Relaxed crystal structures

BaH2SiP4O14 (P-1), relaxed in r2SCAN:
{"group": "P-1", "cell": {"a": 4.614, "b": 6.614, "c": 9.022, "alpha": 75.12, "beta": 85.56, "gamma": 75.81}, "sites": [["Ba", "1a", 0, 0, 0], ["H", "2i", 0.4571, 0.4586, 0.169], ["Si", "1b", 0, 0, 0.5], ["P", "2i", 0.096, 0.5614, 0.7378], ["P", "2i", 0.4138, 0.1688, 0.665], ["O", "2i", 0.0735, 0.2284, 0.3639], ["O", "2i", 0.1128, 0.5614, 0.1654], ["O", "2i", 0.149, 0.0747, 0.6481], ["O", "2i", 0.2884, 0.4259, 0.6267], ["O", "2i", 0.3216, 0.6117, 0.8348], ["O", "2i", 0.3542, 0.8523, 0.4617], ["O", "2i", 0.4869, 0.9093, 0.172]]}

BaPb4(PO4)3(OH) (P63), relaxed in r2SCAN:
{"group": "P6_3", "cell": {"a": 9.998, "c": 7.529}, "sites": [["Ba", "2b", "1/3", "2/3", 0], ["Pb", "2b", "1/3", "2/3", 0.4949], ["Pb", "6c", 0.2515, -0.0001, 0.2252], ["P", "6c", 0.4004, 0.3647, 0.2428], ["O", "6c", 0.3368, 0.4754, 0.2465], ["O", "6c", 0.5802, 0.4579, 0.2303], ["O", "6c", 0.3412, 0.2531, 0.0818], ["O", "6c", 0.3546, 0.2626, 0.4125], ["O", "2a", 0, 0, 0.1758], ["H", "2a", 0, 0, 1.0473]]}

CaPb4(PO4)3(OH) (P63), relaxed in r2SCAN:
{"group": "P6_3", "cell": {"a": 9.838, "c": 7.297}, "sites": [["Pb", "2b", "1/3", "2/3", 0], ["Ca", "2b", "1/3", "2/3", 0.4905], ["Pb", "6c", 0.2525, 0.0015, 0.2337], ["P", "6c", 0.4094, 0.3764, 0.2489], ["O", "6c", 0.3582, 0.4999, 0.2653], ["O", "6c", 0.5907, 0.4578, 0.2246], ["O", "6c", 0.3351, 0.2636, 0.0855], ["O", "6c", 0.3643, 0.2727, 0.4238], ["O", "2a", 0, 0, 0.1693], ["H", "2a", 0, 0, 0.0369]]}

CaPb4(PO4)3(OH) (P3), relaxed in r2SCAN:
{"group": "P3", "cell": {"a": 9.835, "c": 7.301}, "sites": [["Pb", "1b", "1/3", "2/3", 0], ["Pb", "1c", "2/3", "1/3", 0.4998], ["Ca", "1b", "1/3", "2/3", 0.4894], ["Ca", "1c", "2/3", "1/3", 0.9918], ["Pb", "3d", 0.2497, 0.0024, 0.2319], ["Pb", "3d", 0.7442, 1.0005, 0.7415], ["P", "3d", 0.411, 0.3779, 0.2497], ["P", "3d", 0.5934, 0.6264, 0.7497], ["O", "3d", 0.359, 0.5008, 0.265], ["O", "3d", 0.6433, 0.5019, 0.7686], ["O", "3d", 0.5924, 0.4597, 0.2258], ["O", "3d", 0.4124, 0.5456, 0.7226], ["O", "3d", 0.3375, 0.2656, 0.0851], ["O", "3d", 0.6714, 0.7398, 0.5881], ["O", "3d", 0.3652, 0.2733, 0.4232], ["O", "3d", 0.6357, 0.7293, 0.9255], ["O", "1a", 0, 0, 0.1506], ["O", "1a", 0, 0, 0.7141], ["H", "1a", 0, 0, 0.018], ["H", "1a", 0, 0, 0.5817]]}

SrPb4(PO4)3(OH) (P63), relaxed in r2SCAN:
{"group": "P6_3", "cell": {"a": 9.898, "c": 7.414}, "sites": [["Sr", "2b", "1/3", "2/3", 0], ["Pb", "2b", "1/3", "2/3", 0.4938], ["Pb", "6c", 0.0014, 0.7513, 0.724], ["H", "2a", 0, 0, 0.0123], ["P", "6c", 0.0342, 0.4076, 0.7475], ["O", "2a", 0, 0, 0.1426], ["O", "6c", 0.0795, 0.3516, 0.9207], ["O", "6c", 0.0936, 0.3533, 0.5852], ["O", "6c", 0.1269, 0.5891, 0.749], ["O", "6c", 0.1411, 0.652, 0.2357]]}

Na3Nb2O2(PO4)3 (Cc), relaxed in r2SCAN:
{"group": "Cc", "cell": {"a": 20.138, "b": 8.55, "c": 7.289, "beta": 115.3}, "sites": [["Na", "4a", 0.005, 0.0278, 0.27], ["Na", "4a", 0.3476, 0.346, 0.0476], ["Na", "4a", 0.6601, 0.3472, 0.1516], ["Nb", "4a", 0.3455, -0.0204, -0.1672], ["Nb", "4a", 0.6616, 0.0213, -0.1409], ["P", "4a", 0.0038, 0.3229, 0.5947], ["P", "4a", 0.3333, 0.3182, 0.6011], ["P", "4a", 0.6741, 0.3184, 0.5902], ["O", "4a", 0.3366, 0.0771, 0.0812], ["O", "4a", 0.6706, 0.0772, 0.1108], ["O", "4a", 0.9687, 0.2302, 0.7033], ["O", "4a", 0.3038, 0.1997, 0.7111], ["O", "4a", 0.6394, 0.2227, 0.7117], ["O", "4a", 0.0395, 0.2334, 0.4848], ["O", "4a", 0.3675, 0.2215, 0.4791], ["O", "4a", 0.7038, 0.1987, 0.4821], ["O", "4a", 0.0635, 0.441, 0.748], ["O", "4a", 0.3884, 0.4271, 0.7487], ["O", "4a", 0.7379, 0.4145, 0.7495], ["O", "4a", 0.9438, 0.4412, 0.4429], ["O", "4a", 0.2693, 0.4145, 0.4428], ["O", "4a", 0.6204, 0.4283, 0.4406]]}

KNa2Nb2O2(PO4)3 (C2/c), relaxed in r2SCAN:
{"group": "C2/c", "cell": {"a": 19.134, "b": 8.548, "c": 7.24, "beta": 107.24}, "sites": [["K", "4e", 0, 0.0859, 0.25], ["Na", "8f", 0.1529, 0.1527, 0.0105], ["Nb", "8f", 0.1588, 0.48, 0.308], ["P", "4e", 0, 0.6783, 0.25], ["P", "8f", 0.1709, 0.1812, 0.6005], ["O", "8f", 0.0324, 0.2319, 0.9323], ["O", "8f", 0.0609, 0.4414, 0.7223], ["O", "8f", 0.1172, 0.0716, 0.6446], ["O", "8f", 0.1353, 0.277, 0.4097], ["O", "8f", 0.1674, 0.4211, 0.0724], ["O", "8f", 0.2007, 0.3016, 0.7665], ["O", "8f", 0.2345, 0.0865, 0.5639]]}

KNa2NbSbO2(PO4)3 (Cc), relaxed in r2SCAN:
{"group": "Cc", "cell": {"a": 19.006, "b": 8.565, "c": 7.114, "beta": 106.93}, "sites": [["K", "4a", 0, 0.0861, 0.25], ["Na", "4a", 0.1519, 0.1538, 0.0107], ["Na", "4a", 0.8462, 0.8498, 0.9663], ["Nb", "4a", 0.158, 0.48, 0.3075], ["Sb", "4a", 0.8388, 0.5092, 0.6674], ["P", "4a", -0.0018, 0.6763, 0.2517], ["P", "4a", 0.1723, 0.1805, 0.5988], ["P", "4a", 0.8298, 0.8151, 0.3975], ["O", "4a", 0.0331, 0.2361, 0.9374], ["O", "4a", 0.9666, 0.7684, 0.0686], ["O", "4a", 0.0611, 0.4409, 0.719], ["O", "4a", 0.9405, 0.5543, 0.29], ["O", "4a", 0.1188, 0.0722, 0.6483], ["O", "4a", 0.8841, 0.9218, 0.3497], ["O", "4a", 0.1354, 0.2743, 0.4041], ["O", "4a", 0.8675, 0.7187, 0.5897], ["O", "4a", 0.1698, 0.4209, 0.068], ["O", "4a", 0.8318, 0.5871, 0.916], ["O", "4a", 0.2036, 0.3022, 0.7625], ["O", "4a", 0.7964, 0.6967, 0.2254], ["O", "4a", 0.234, 0.0818, 0.5502], ["O", "4a", 0.7665, 0.9099, 0.4355]]}

Na3NbSbO2(PO4)3 (Cc), relaxed in r2SCAN:
{"group": "Cc", "cell": {"a": 18.96, "b": 8.565, "c": 7.145, "beta": 107.57}, "sites": [["Na", "4a", 0.001, 0.0347, 0.08], ["Na", "4a", 0.1545, 0.1546, -0.0133], ["Na", "4a", 0.8435, 0.8471, 0.9267], ["Nb", "4a", 0.1568, 0.4788, 0.282], ["Sb", "4a", 0.8385, 0.508, 0.6484], ["P", "4a", -0.0021, 0.6771, 0.2326], ["P", "4a", 0.1705, 0.18, 0.5732], ["P", "4a", 0.8305, 0.815, 0.3811], ["O", "4a", 0.0354, 0.2367, 0.9184], ["O", "4a", 0.9644, 0.7726, 0.0533], ["O", "4a", 0.0596, 0.4393, 0.6943], ["O", "4a", 0.9406, 0.5558, 0.273], ["O", "4a", 0.117, 0.0713, 0.6216], ["O", "4a", 0.8869, 0.9205, 0.3412], ["O", "4a", 0.1347, 0.2741, 0.3785], ["O", "4a", 0.8663, 0.7178, 0.5736], ["O", "4a", 0.1691, 0.4228, 0.0439], ["O", "4a", 0.8311, 0.5852, 0.8961], ["O", "4a", 0.2021, 0.3009, 0.7384], ["O", "4a", 0.797, 0.699, 0.2055], ["O", "4a", 0.2327, 0.08, 0.5287], ["O", "4a", 0.7666, 0.9117, 0.4126]]}

KNa2Nb2O2(PO4)3 (Cc), relaxed in r2SCAN:
{"group": "Cc", "cell": {"a": 6.601, "b": 26.118, "c": 7.263, "beta": 115.19}, "sites": [["K", "4a", 0, 0.0221, 0.25], ["Na", "4a", -0.0005, 0.4477, 0.2543], ["Na", "4a", -0.0033, 0.2233, 0.7606], ["Nb", "4a", -0.0018, 0.3372, 0.0007], ["Nb", "4a", -0.0014, 0.3356, 0.5101], ["P", "4a", -0.0012, 0.1072, 0.7492], ["P", "4a", -0.0001, 0.4423, 0.7499], ["P", "4a", -0.0014, 0.2277, 0.2499], ["O", "4a", -0.0009, 0.3552, 0.2504], ["O", "4a", -0.0004, 0.3076, 0.7506], ["O", "4a", 0.8853, 0.0789, 0.8567], ["O", "4a", 0.113, 0.0792, 0.6416], ["O", "4a", 0.1805, 0.1478, 0.902], ["O", "4a", 0.8175, 0.1481, 0.5981], ["O", "4a", 0.9127, 0.4035, 0.8737], ["O", "4a", 0.0861, 0.4031, 0.6268], ["O", "4a", 0.188, 0.4728, 0.9004], ["O", "4a", 0.8123, 0.4728, 0.599], ["O", "4a", 0.9038, 0.2615, 0.3698], ["O", "4a", 0.0934, 0.2616, 0.13], ["O", "4a", 0.1843, 0.1932, 0.399], ["O", "4a", 0.8137, 0.1933, 0.0989]]}

K2NaNb2O2(PO4)3 (Cc), relaxed in r2SCAN:
{"group": "Cc", "cell": {"a": 6.705, "b": 27.021, "c": 7.279, "beta": 115.43}, "sites": [["K", "4a", 0.005, 0.0175, 0.255], ["K", "4a", 0.0044, 0.4482, 0.2573], ["Na", "4a", 0.0007, 0.2241, 0.7647], ["Nb", "4a", 0.0037, 0.3333, 0.0045], ["Nb", "4a", 0.0026, 0.3321, 0.5126], ["P", "4a", 0.0038, 0.1123, 0.7526], ["P", "4a", 0.0049, 0.4352, 0.7546], ["P", "4a", 0.0034, 0.2275, 0.2546], ["O", "4a", 0.0044, 0.3499, 0.255], ["O", "4a", 0.0036, 0.3054, 0.7547], ["O", "4a", 0.9061, 0.0846, 0.8705], ["O", "4a", 0.1022, 0.0853, 0.6337], ["O", "4a", 0.1886, 0.1517, 0.8997], ["O", "4a", 0.819, 0.152, 0.6084], ["O", "4a", 0.9227, 0.398, 0.8806], ["O", "4a", 0.086, 0.3975, 0.6299], ["O", "4a", 0.1938, 0.4647, 0.9026], ["O", "4a", 0.8164, 0.4647, 0.6059], ["O", "4a", 0.9147, 0.2601, 0.378], ["O", "4a", 0.0922, 0.2602, 0.131], ["O", "4a", 0.1902, 0.1943, 0.4007], ["O", "4a", 0.8173, 0.1944, 0.1069]]}

Ag3NbSbO2(PO4)3 (Cc), relaxed in r2SCAN:
{"group": "Cc", "cell": {"a": 19.187, "b": 8.634, "c": 7.169, "beta": 103.77}, "sites": [["Ag", "4a", 0.001, 0.0001, 0.07], ["Ag", "4a", 0.1425, 0.152, 0.1015], ["Ag", "4a", 0.8579, 0.8536, 1.0157], ["Nb", "4a", 0.1605, 0.4758, 0.3864], ["Sb", "4a", 0.837, 0.5125, 0.724], ["P", "4a", -0.0013, 0.6637, 0.3165], ["P", "4a", 0.1766, 0.1892, 0.6841], ["P", "4a", 0.826, 0.8064, 0.4493], ["O", "4a", 0.0208, 0.2459, 1.0014], ["O", "4a", 0.9796, 0.7543, 0.1321], ["O", "4a", 0.0642, 0.4485, 0.8088], ["O", "4a", 0.9369, 0.5483, 0.3324], ["O", "4a", 0.1269, 0.0818, 0.7561], ["O", "4a", 0.8772, 0.9095, 0.3779], ["O", "4a", 0.1374, 0.2764, 0.4965], ["O", "4a", 0.8657, 0.7171, 0.6358], ["O", "4a", 0.1678, 0.4182, 0.1425], ["O", "4a", 0.8332, 0.5897, 0.9778], ["O", "4a", 0.207, 0.3146, 0.8352], ["O", "4a", 0.7927, 0.684, 0.2918], ["O", "4a", 0.2364, 0.0918, 0.6258], ["O", "4a", 0.7644, 0.9017, 0.4947]]}

Na3NbSbO2(PO4)3 (Cc), relaxed in BEEF-vdW:
{"group": "Cc", "cell": {"a": 19.266, "b": 8.667, "c": 7.257, "beta": 107.29}, "sites": [["Na", "4a", 0.001, 0.0313, 0.08], ["Na", "4a", 0.1542, 0.1548, -0.0054], ["Na", "4a", 0.8443, 0.8472, 0.9475], ["Nb", "4a", 0.1574, 0.4782, 0.2911], ["Sb", "4a", 0.8395, 0.5094, 0.6606], ["P", "4a", -0.0013, 0.6739, 0.2438], ["P", "4a", 0.1712, 0.1806, 0.5835], ["P", "4a", 0.8305, 0.8162, 0.392], ["O", "4a", 0.0349, 0.2389, 0.9268], ["O", "4a", 0.9659, 0.7678, 0.0658], ["O", "4a", 0.0609, 0.4419, 0.7087], ["O", "4a", 0.9423, 0.5522, 0.2853], ["O", "4a", 0.1175, 0.072, 0.6279], ["O", "4a", 0.8862, 0.9218, 0.3526], ["O", "4a", 0.1365, 0.2746, 0.3903], ["O", "4a", 0.8666, 0.7212, 0.584], ["O", "4a", 0.1687, 0.4239, 0.0565], ["O", "4a", 0.8313, 0.5867, 0.9081], ["O", "4a", 0.2013, 0.2999, 0.7487], ["O", "4a", 0.798, 0.7004, 0.2182], ["O", "4a", 0.233, 0.0807, 0.5406], ["O", "4a", 0.7669, 0.9126, 0.4218]]}

Na6Nb3SbO4(PO4)6 (P1), relaxed in BEEF-vdW:
{"group": "P1", "cell": {"a": 10.636, "b": 8.648, "c": 7.325, "alpha": 89.91, "beta": 105.9, "gamma": 65.62}, "sites": [["Na", "1a", 0.002, 0.0337, 0.08], ["Na", "1a", 0.0017, 0.9786, 0.5836], ["Na", "1a", 0.3088, 0.0026, 1.0047], ["Na", "1a", 0.3063, 0.6973, 0.5018], ["Na", "1a", 0.6896, 0.0029, 0.9638], ["Na", "1a", 0.6872, 0.3185, 0.4704], ["Nb", "1a", 0.3179, 0.3235, 0.3022], ["Nb", "1a", 0.3136, 0.3698, 0.8015], ["Nb", "1a", 0.6845, 0.6495, 0.1787], ["Sb", "1a", 0.6781, 0.6778, 0.6779], ["P", "1a", 1.0011, 0.6799, 0.2512], ["P", "1a", 0.9966, 0.3358, 0.7549], ["P", "1a", 0.3411, 0.0149, 0.5954], ["P", "1a", 0.3425, 0.6524, 0.0968], ["P", "1a", 0.6614, 0.9923, 0.4081], ["P", "1a", 0.6589, 0.3559, 0.8997], ["O", "1a", 0.0694, 0.2079, 0.9337], ["O", "1a", 0.0669, 0.7332, 0.4346], ["O", "1a", 0.9342, 0.8081, 0.0746], ["O", "1a", 0.9296, 0.2785, 0.576], ["O", "1a", 0.1203, 0.3893, 0.7218], ["O", "1a", 0.1231, 0.5023, 0.2195], ["O", "1a", 0.8814, 0.6188, 0.2766], ["O", "1a", 0.8843, 0.5128, 0.799], ["O", "1a", 0.2346, 0.9591, 0.6378], ["O", "1a", 0.2336, 0.8145, 0.1393], ["O", "1a", 0.7713, 0.0469, 0.3754], ["O", "1a", 0.771, 0.194, 0.863], ["O", "1a", 0.2731, 0.1438, 0.404], ["O", "1a", 0.2745, 0.5916, 0.9055], ["O", "1a", 0.7305, 0.864, 0.6019], ["O", "1a", 0.7252, 0.4225, 0.0864], ["O", "1a", 0.3359, 0.2586, 0.0698], ["O", "1a", 0.3327, 0.4147, 0.5695], ["O", "1a", 0.6629, 0.7521, 0.9257], ["O", "1a", 0.6693, 0.5967, 0.4254], ["O", "1a", 0.4005, 0.1032, 0.7612], ["O", "1a", 0.4016, 0.5022, 0.2629], ["O", "1a", 0.6065, 0.9043, 0.237], ["O", "1a", 0.5964, 0.5036, 0.726], ["O", "1a", 0.4653, 0.8523, 0.5551], ["O", "1a", 0.4678, 0.6871, 0.0659], ["O", "1a", 0.5316, 0.1527, 0.4345], ["O", "1a", 0.533, 0.323, 0.9299]]}

Na6Nb3SbO4(PO4)6 (P1), relaxed in r2SCAN:
{"group": "P1", "cell": {"a": 10.483, "b": 8.559, "c": 7.217, "alpha": 89.9, "beta": 106.12, "gamma": 65.42}, "sites": [["Na", "1a", 0.002, 0.0337, 0.08], ["Na", "1a", 0.003, 0.9703, 0.5851], ["Na", "1a", 0.3114, -0.002, -0.0011], ["Na", "1a", 0.3089, 0.6923, 0.4958], ["Na", "1a", 0.687, 0.0008, 0.9455], ["Na", "1a", 0.6862, 0.313, 0.4541], ["Nb", "1a", 0.3176, 0.3209, 0.2939], ["Nb", "1a", 0.3129, 0.3653, 0.7929], ["Nb", "1a", 0.6845, 0.6458, 0.1674], ["Sb", "1a", 0.6768, 0.6727, 0.6661], ["P", "1a", 0.0008, 0.6805, 0.2412], ["P", "1a", 0.9959, 0.3285, 0.7442], ["P", "1a", 0.3406, 0.0111, 0.5853], ["P", "1a", 0.3418, 0.6489, 0.0864], ["P", "1a", 0.6625, 0.9858, 0.3979], ["P", "1a", 0.6595, 0.3522, 0.8876], ["O", "1a", 0.0715, 0.2001, 0.9256], ["O", "1a", 0.0704, 0.7312, 0.4267], ["O", "1a", 0.931, 0.811, 0.0635], ["O", "1a", 0.9276, 0.2707, 0.564], ["O", "1a", 0.1186, 0.3833, 0.7083], ["O", "1a", 0.1222, 0.5028, 0.2052], ["O", "1a", 0.882, 0.6185, 0.2696], ["O", "1a", 0.8818, 0.5055, 0.7876], ["O", "1a", 0.234, 0.9555, 0.6307], ["O", "1a", 0.2331, 0.8114, 0.1321], ["O", "1a", 0.774, 0.0388, 0.3645], ["O", "1a", 0.7716, 0.19, 0.8474], ["O", "1a", 0.2707, 0.1415, 0.3924], ["O", "1a", 0.2712, 0.589, 0.894], ["O", "1a", 0.7314, 0.8548, 0.5912], ["O", "1a", 0.7282, 0.4172, 0.0758], ["O", "1a", 0.3381, 0.2539, 0.0575], ["O", "1a", 0.3343, 0.4101, 0.5569], ["O", "1a", 0.6632, 0.7482, 0.913], ["O", "1a", 0.6682, 0.5917, 0.4147], ["O", "1a", 0.4026, 0.0991, 0.7514], ["O", "1a", 0.404, 0.4965, 0.2531], ["O", "1a", 0.6036, 0.9005, 0.2245], ["O", "1a", 0.5944, 0.503, 0.7141], ["O", "1a", 0.4655, 0.8482, 0.5435], ["O", "1a", 0.4675, 0.683, 0.0517], ["O", "1a", 0.5325, 0.1473, 0.4267], ["O", "1a", 0.5329, 0.3202, 0.9202]]}

Na6Nb3SbO4(PO4)6 (P1), relaxed in r2SCAN:
{"group": "P1", "cell": {"a": 6.513, "b": 13.395, "c": 7.262, "alpha": 96.04, "beta": 114.32, "gamma": 76.19}, "sites": [["Na", "1a", 0.99, 0.02, 0.08], ["Na", "1a", 0.0062, 0.97, 0.5783], ["Na", "1a", 0.5577, 0.8848, 0.1777], ["Na", "1a", 0.4591, 0.0952, 0.7025], ["Na", "1a", 0.7915, 0.4362, 0.6562], ["Na", "1a", 0.2439, 0.5424, 0.2265], ["Nb", "1a", 0.6977, 0.6588, -0.064], ["Nb", "1a", 0.3565, 0.3117, 0.4354], ["Nb", "1a", 0.6853, 0.6651, 0.4401], ["Sb", "1a", 0.3464, 0.3233, -0.059], ["P", "1a", 0.9116, 0.2065, 0.7089], ["P", "1a", 0.1294, 0.7755, 0.2229], ["P", "1a", 0.5875, 0.8753, 0.6964], ["P", "1a", 0.4695, 0.1059, 0.1723], ["P", "1a", 0.7886, 0.443, 0.1894], ["P", "1a", 0.2518, 0.5339, 0.6902], ["O", "1a", 0.6487, 0.6989, 0.1869], ["O", "1a", 0.3618, 0.2804, 0.6847], ["O", "1a", 0.7218, 0.6053, 0.696], ["O", "1a", 0.3315, 0.3737, 0.1937], ["O", "1a", 0.8175, 0.1525, 0.8155], ["O", "1a", 0.9782, 0.8247, 0.3297], ["O", "1a", 0.0631, 0.1448, 0.6122], ["O", "1a", 0.2097, 0.8404, 0.1237], ["O", "1a", 0.0341, 0.2952, 0.8522], ["O", "1a", 0.3522, 0.6934, 0.3669], ["O", "1a", 0.6918, 0.2821, 0.5429], ["O", "1a", 0.9998, 0.6925, 0.0625], ["O", "1a", 0.5605, 0.7975, 0.8348], ["O", "1a", 0.3516, 0.1794, 0.3099], ["O", "1a", 0.7001, 0.7979, 0.5616], ["O", "1a", 0.509, 0.1842, 0.0454], ["O", "1a", 0.754, 0.9392, 0.8234], ["O", "1a", 0.699, 0.045, 0.3045], ["O", "1a", 0.3568, 0.9336, 0.5622], ["O", "1a", 0.3044, 0.0431, 0.0361], ["O", "1a", 0.659, 0.5105, 0.3112], ["O", "1a", 0.1819, 0.4666, 0.8099], ["O", "1a", 0.8562, 0.5126, 0.0764], ["O", "1a", 0.3786, 0.4652, 0.5686], ["O", "1a", 1.0047, 0.3725, 0.3364], ["O", "1a", 0.4006, 0.603, 0.84], ["O", "1a", 0.6375, 0.3761, 0.0282], ["O", "1a", 0.0307, 0.601, 0.5403]]}
